Relaxed structures: amorphous Co56B33W11

A learned potential made each cell by melting and quenching, and DFT then relaxed it at 0 K.

A cell of the glass, with its volume free (B33Co55W11), relaxed in r2SCAN:
99
Lattice="9.7953 0 0 0 9.7953 0 0 0 9.7953" pbc="T T T"
Co 8.147 0.99 0.04
B 0.425 6.317 0.005
Co 3.323 2.206 0.116
Co 3.179 4.56 0.07
B 4.984 5.16 0.152
Co 0.407 9.705 0.192
W 6.52 7.014 0.583
B 8.41 8.696 0.647
Co 5.827 1.895 0.719
B 2.114 6.142 0.728
Co 5.015 9.188 0.658
Co 0.765 4.532 0.763
Co 6.569 4.407 0.943
Co 1.06 2.056 1.139
Co 8.521 3.064 1.115
B 4.611 3.503 1.145
B 6.936 9.463 1.108
Co 0.431 7.638 1.512
Co 8.549 5.893 1.565
W 3.101 7.934 1.723
B 7.389 1.529 1.993
Co 2.681 3.619 2.227
W 4.404 5.579 2.231
Co 1.64 9.777 2.188
W 3.762 1.367 2.371
Co 9.197 0.887 2.542
Co 7.869 8.211 2.596
Co 6.016 0.382 2.693
B 7.889 4.371 2.657
Co 1.833 5.84 2.841
Co 5.433 7.87 2.785
Co 0.111 4.018 2.939
B 8.292 2.679 3.084
W 5.898 3.099 3.124
B 9.693 8.706 3.086
Co 6.634 5.725 3.387
Co 3.549 9.227 3.733
Co 1.527 1.975 3.809
W 9.296 6.399 3.883
B 0.805 0.105 3.977
Co 1.51 7.997 3.984
B 3.19 5.055 4.149
B 1.748 4.042 4.188
B 7.007 9.411 4.22
Co 3.637 3.08 4.45
B 4.939 4.828 4.426
Co 7.547 1.467 4.464
B 9.588 1.327 4.646
Co 4.036 6.891 4.594
Co 8.008 3.919 4.654
B 5.365 8.847 4.676
Co 5.116 1.104 4.785
B 3.097 1.159 4.826
B 0.199 3.295 4.809
Co 6.955 7.595 4.917
Co 8.988 9.045 4.993
B 7.641 5.773 5.414
Co 1.786 5.882 5.421
Co 5.733 3.268 5.686
B 2.444 7.86 5.682
B 8.792 7.107 5.864
Co 1.458 0.339 5.95
Co 5.734 5.855 6.04
Co 3.856 9.179 5.951
Co 1.726 3.145 6.165
B 7.035 1.844 6.338
Co 9.155 2.261 6.285
B 5.358 7.86 6.271
Co 6.72 9.635 6.33
W 9.423 4.923 6.485
W 3.801 4.548 6.559
Co 0.745 7.737 6.751
W 3.944 1.676 6.934
B 8.308 8.443 6.939
Co 3.51 7 7.141
Co 7.365 3.652 7.274
Co 7.537 6.748 7.315
B 2.633 8.929 7.523
Co 9.1 0.225 7.653
B 8.053 1.898 7.944
B 5.605 7.246 7.993
Co 6.206 1.366 8.133
Co 1.567 1.559 8.114
B 2.869 3.322 8.13
W 1.569 5.286 8.109
Co 4.727 9.043 8.078
B 1.073 9.304 8.141
Co 5.992 5.374 8.385
Co 9.546 3.038 8.624
Co 5.007 3.36 8.638
Co 7.027 8.882 8.73
Co 9.123 7.692 8.919
W 8.448 5.19 8.997
Co 1.79 7.648 9.084
B 4.591 0.914 9.19
B 7.22 2.995 9.201
B 1.65 3.242 9.36
Co 4.09 6.874 9.473
Co 2.809 9.722 9.596

A cell of the glass, with its volume free (B33Co57W11), relaxed in r2SCAN:
101
Lattice="9.8695 0 0 0 9.8695 0 0 0 9.8695" pbc="T T T"
B 9.57 5.855 0.145
Co 9.549 0.647 0.218
B 4.241 6.915 0.344
B 1.288 1.824 0.537
Co 2.289 3.52 0.542
B 5.952 7.8 0.519
Co 1.876 9.81 0.755
W 4.123 1.419 0.883
Co 7.474 1.798 0.964
W 6.007 5.511 1.115
B 4.256 3.792 1.177
Co 3.987 8.733 1.211
B 9.49 7.086 1.306
B 9.691 8.797 1.467
Co 6.187 9.676 1.454
W 9.633 3.001 1.585
B 7.396 3.687 1.558
Co 1.589 7.588 1.651
Co 0.963 5.181 1.83
Co 8.383 5.521 1.825
Co 7.612 7.863 1.767
Co 3.455 6.047 1.914
B 2.942 0.227 2.492
Co 8.511 0.206 2.539
Co 1.995 1.944 2.463
Co 5.608 2.918 2.491
Co 5.42 7.496 2.639
B 6.697 1.055 2.945
Co 3.136 3.913 2.9
Co 0.927 9.698 2.972
B 7.071 4.531 3.118
Co 4.755 0.383 3.326
Co 9.367 7.551 3.3
Co 3.137 8.334 3.341
Co 7.87 2.616 3.384
B 1.066 3.708 3.391
Co 5.205 5.112 3.459
Co 9.137 4.619 3.858
W 1.693 6.07 3.947
B 4.074 6.665 3.91
Co 6.826 8.994 4.106
Co 0.215 1.752 4.174
B 8.069 0.823 4.433
B 2.117 2.758 4.461
W 7.336 6.497 4.489
B 4.943 8.282 4.456
Co 2.579 0.656 4.637
Co 4.174 2.564 4.734
Co 1.297 8.335 4.712
Co 6.295 1.542 4.87
Co 9.069 9.174 5.272
W 6.519 3.981 5.375
W 3.679 5.011 5.366
Co 9.687 6.457 5.46
Co 0.899 4.061 5.59
Co 3.411 7.61 5.603
Co 4.775 9.806 5.821
B 0.978 0.079 5.861
B 8.604 4.833 5.862
Co 8.599 2.182 5.953
B 2.758 3.141 6.136
B 1.697 5.756 6.305
Co 5.911 7.6 6.267
B 3.494 1.586 6.526
Co 1.331 1.869 6.514
B 5.929 2.169 6.721
W 7.085 0.067 6.758
B 5.237 5.52 6.931
W 1.172 7.833 7.086
Co 2.797 9.686 7.131
Co 4.49 3.558 7.258
B 8.257 3.798 7.263
Co 7.233 5.666 7.255
Co 8.519 7.82 7.254
B 4.114 8.11 7.362
Co 3.246 6.152 7.546
Co 9.645 0.156 7.62
B 6.535 3.648 7.707
W 9.78 5.467 7.815
Co 2.068 4.046 7.904
B 6.769 8.039 8.069
Co 4.734 1.374 8.156
Co 7.477 1.955 8.273
W 9.855 2.625 8.507
Co 5.343 6.812 8.566
Co 2.296 1.621 8.725
B 1.498 9.496 8.683
B 6.048 4.981 8.764
Co 2.958 8.006 9.036
Co 5.248 9.126 8.964
B 3.736 3.011 9.075
B 3.367 0.028 9.162
Co 4.032 4.98 9.431
Co 7.802 6.754 9.441
Co 0.175 8.05 9.402
Co 7.711 9.334 9.354
B 6.189 0.969 9.544
Co 8.031 4.214 9.506
Co 5.759 3.159 9.629
Co 1.87 6.007 9.616
B 0.547 4.374 9.721

A cell of the glass, with its volume free (B33Co55W11), relaxed in r2SCAN:
99
Lattice="9.7962 0 0 0 9.7962 0 0 0 9.7962" pbc="T T T"
B 4.489 7.282 0.393
Co 4.812 2.096 0.467
B 8.095 7.121 0.513
Co 5.61 4.351 0.656
Co 9.509 8.556 0.71
B 0.131 0.76 0.85
Co 1.979 9.626 0.801
Co 4.53 9.271 1.013
Co 0.717 4.117 1.094
Co 8.13 4.733 1.149
B 2.942 7.869 1.074
B 1.192 2.119 1.35
Co 6.548 0.695 1.419
B 6.661 2.87 1.404
Co 3.303 3.888 1.598
W 6.217 6.425 1.578
B 8.547 0.224 1.799
Co 3.106 1.49 1.823
W 8.716 2.4 2.122
Co 7.659 8.301 2.2
Co 3.802 6.529 2.258
Co 1.266 7.675 2.31
Co 9.124 6.424 2.437
Co 1.676 5.477 2.678
Co 5.259 2.394 2.794
B 4.829 4.599 2.784
B 4.741 0.397 2.88
Co 6.859 4.211 3.007
Co 3.114 8.895 2.954
W 0.813 0.405 3.066
Co 1.486 3.022 3.238
Co 5.556 8.35 3.405
Co 7.605 0.451 3.616
B 3.646 3.371 3.55
B 5.365 6.127 3.648
Co 9.344 4.513 3.757
Co 3.254 1.341 4.042
Co 7.335 6.546 4.013
B 3.941 7.29 4.131
B 7.051 2.479 4.192
Co 9.234 8.484 4.291
Co 3.623 5.356 4.364
B 1.563 4.822 4.526
Co 5.641 0.993 4.721
B 9.192 6.475 4.809
B 1.495 1.86 4.924
Co 5.371 3.585 4.88
W 1.699 7.249 4.899
W 9.11 1.817 5.023
B 0.726 3.47 5.312
Co 7.605 4.259 5.282
W 3.888 9.08 5.344
Co 2.842 3.341 5.371
W 6.898 8.571 5.542
Co 5.543 6.402 5.731
Co 1.311 0.023 5.757
B 2.847 1.427 5.97
B 2.465 5.204 5.99
B 4.332 4.738 6.154
Co 0.402 5.32 6.159
B 9.448 7.673 6.192
Co 7.915 6.261 6.455
Co 8.776 9.633 6.65
B 5.423 0.323 6.66
W 7.027 1.876 6.749
Co 4.547 2.275 6.754
Co 3.421 6.719 6.846
B 2.403 8.495 6.925
Co 1.285 2.236 7.11
Co 6.069 4.33 7.242
Co 8.767 3.616 7.29
B 9.208 1.615 7.49
Co 5.02 8.348 7.459
Co 3.215 0.444 7.574
B 1.956 5.599 7.584
B 6.614 7.207 7.596
Co 3.366 4.22 7.732
Co 1.047 7.263 7.689
B 6.904 9.24 7.662
B 9.226 5.636 7.926
Co 8.558 7.814 8.281
W 0.868 9.772 8.411
B 5.288 2.999 8.518
Co 1.031 4.227 8.49
Co 5.554 0.75 8.628
Co 4.991 6.159 8.569
Co 7.364 5.689 8.893
Co 3.147 8.231 8.897
W 8.105 0.447 9.235
Co 7.255 2.936 9.246
B 8.967 4.282 9.22
Co 2.442 2.335 9.339
Co 9.75 2.328 9.355
B 3.552 0.578 9.516
B 3.953 3.827 9.507
Co 6.403 8.175 9.56
W 2.652 5.766 9.792
Co 0.043 6.205 9.764
B 1.374 7.742 9.761

A cell of the glass, with its volume free (B33Co57W11), relaxed in r2SCAN:
101
Lattice="9.8745 0 0 0 9.8745 0 0 0 9.8745" pbc="T T T"
B 2.594 3.705 0.051
Co 1.934 1.59 0.397
Co 0.091 5.494 0.362
Co 3.759 8.061 0.446
Co 0.103 9.2 0.545
W 6.938 2.459 0.569
Co 4.464 3.099 0.622
B 7.899 5.21 0.623
Co 3.454 5.502 0.681
B 6.596 6.265 0.769
Co 7.449 9.837 0.917
Co 8.293 7.284 1.133
B 5.504 9.264 1.123
Co 4.08 0.754 1.359
Co 1.448 7.098 1.438
Co 9.547 1.667 1.462
Co 1.397 3.793 1.718
Co 8.732 3.901 1.777
Co 2.008 9.431 1.804
B 3.086 2.389 1.936
W 6.041 4.601 2.118
Co 5.989 7.534 2.084
B 3.669 4.089 2.182
B 3.68 6.881 2.157
B 1.562 1.721 2.434
B 8.57 0.268 2.596
Co 4.08 8.699 2.648
B 7.611 8.537 2.705
Co 7.541 2.14 2.935
Co 4.922 2.522 2.958
Co 0.165 5.649 2.965
Co 2.568 5.53 3.115
Co 9.505 8.148 3.055
W 5.983 0.255 3.23
Co 7.655 6.148 3.37
Co 0.666 0.346 3.615
B 7.912 4.046 3.62
Co 3.231 0.811 3.694
Co 2.634 3.196 3.765
B 4.363 4.487 3.772
W 0.025 2.771 3.867
Co 4.746 6.525 3.924
W 2.256 7.867 3.88
B 1.285 4.532 4.42
B 6.204 2.236 4.461
B 9.193 6.824 4.529
Co 8.273 0.278 4.598
Co 6.187 4.453 4.745
B 1.878 1.606 4.866
W 6.69 8.063 4.865
Co 4.373 8.955 4.897
B 1.902 9.682 5.142
Co 9.109 4.813 5.173
Co 4.31 2.698 5.319
B 7.382 5.922 5.336
Co 7.962 2.579 5.41
Co 0.21 8.532 5.412
Co 1.075 6.237 5.461
W 3.359 5.255 5.663
Co 6.091 0.807 5.94
B 4.519 7.201 5.854
Co 0.373 1.036 6.124
B 6.137 2.979 6.112
Co 1.805 3.191 6.091
B 8.186 9.082 6.327
W 3.35 0.724 6.523
Co 8.649 6.929 6.463
Co 2.644 8.089 6.489
B 8.245 1.008 6.711
Co 6.103 6.371 6.945
Co 7.537 4.553 6.984
Co 9.503 3.129 7.099
B 0.733 7.414 7.084
Co 5.136 8.682 7.092
B 5.003 2.108 7.21
Co 4.957 4.201 7.182
B 2.062 6.332 7.275
B 7.229 8.004 7.353
B 1.299 2.027 7.725
Co 6.995 2.309 7.822
Co 0.137 5.404 7.754
Co 9.498 8.739 7.939
Co 2.377 4.63 8.051
Co 7.272 9.8 8.133
Co 1.678 0.1 8.229
Co 3.989 6.546 8.185
Co 3.218 2.468 8.311
B 3.518 8.807 8.333
Co 7.993 6.363 8.735
B 5.318 2.934 8.768
W 9.277 1.234 8.86
Co 1.747 7.6 8.901
W 5.073 0.624 9.028
B 4.08 4.386 8.978
Co 8.392 3.876 9.075
Co 0.743 3.34 9.275
Co 6.015 4.904 9.327
W 6.003 7.862 9.293
B 8.243 8.564 9.43
B 9.697 7.374 9.514
B 2.843 9.745 9.755
